Relaxed structures: Fm-3m CaF2(110) on Pnma CaTiO3(001)

2 cells of CaF2(110) on 1 of CaTiO3(001), with [001] along [100]; the film is strained by +0.3% and −0.7% in the plane and +0.2% along its normal. The learned potential PET-MAD placed the film on the substrate, for up to three pairs of terminations. DFT then relaxed up to 6 Å on each side of the interface, with the rest of the substrate held and the rest of the film rigid, and the same atoms of each slab alone.

The strained slab of Fm-3m CaF2(110) alone (20 Ca and 40 F atoms), relaxed in r2SCAN+rVV10:
60
Lattice="5.4441 0 0 0 7.62 0 0 0 30.72" pbc="T T F"
F 2.416 1.905 6.704
F 5.013 1.905 6.704
F 2.417 5.715 6.704
F 5.012 5.715 6.704
Ca 3.714 0 6.872
Ca 3.714 3.81 6.872
Ca 0.992 1.905 8.557
Ca 0.992 5.715 8.557
F 2.35 0 8.657
F 5.078 0 8.657
F 2.35 3.81 8.657
F 5.078 3.81 8.657
F 2.348 1.906 10.547
F 5.081 1.906 10.547
F 2.348 5.716 10.547
F 5.08 5.716 10.547
Ca 3.714 0.001 10.58
Ca 3.714 3.811 10.58
F 2.359 0.002 12.475
F 5.067 0.001 12.475
Ca 0.991 1.907 12.475
F 2.359 3.812 12.475
F 5.067 3.811 12.475
Ca 0.991 5.717 12.475
Ca 3.713 0.002 14.399
F 2.345 1.906 14.399
F 5.081 1.907 14.398
Ca 3.713 3.812 14.399
F 2.345 5.716 14.399
F 5.081 5.717 14.398
F 2.359 0.002 16.322
F 5.067 0.001 16.322
Ca 0.991 1.907 16.322
F 2.359 3.812 16.322
F 5.067 3.811 16.322
Ca 0.991 5.717 16.322
Ca 3.713 0.002 18.246
F 2.345 1.906 18.246
F 5.081 1.907 18.245
Ca 3.713 3.812 18.246
F 2.345 5.716 18.246
F 5.081 5.717 18.245
Ca 0.992 1.907 20.146
Ca 0.992 5.717 20.146
F 2.36 0 20.181
F 5.069 0 20.181
F 2.36 3.81 20.181
F 5.069 3.81 20.181
F 2.353 1.904 22.068
F 5.068 1.904 22.07
F 2.353 5.714 22.068
F 5.068 5.714 22.07
Ca 3.712 3.809 22.174
Ca 3.712 7.619 22.174
Ca 0.99 1.903 23.847
Ca 0.99 5.713 23.847
F 2.284 3.809 24.033
F 5.142 3.807 24.037
F 2.284 7.619 24.033
F 5.142 7.617 24.037
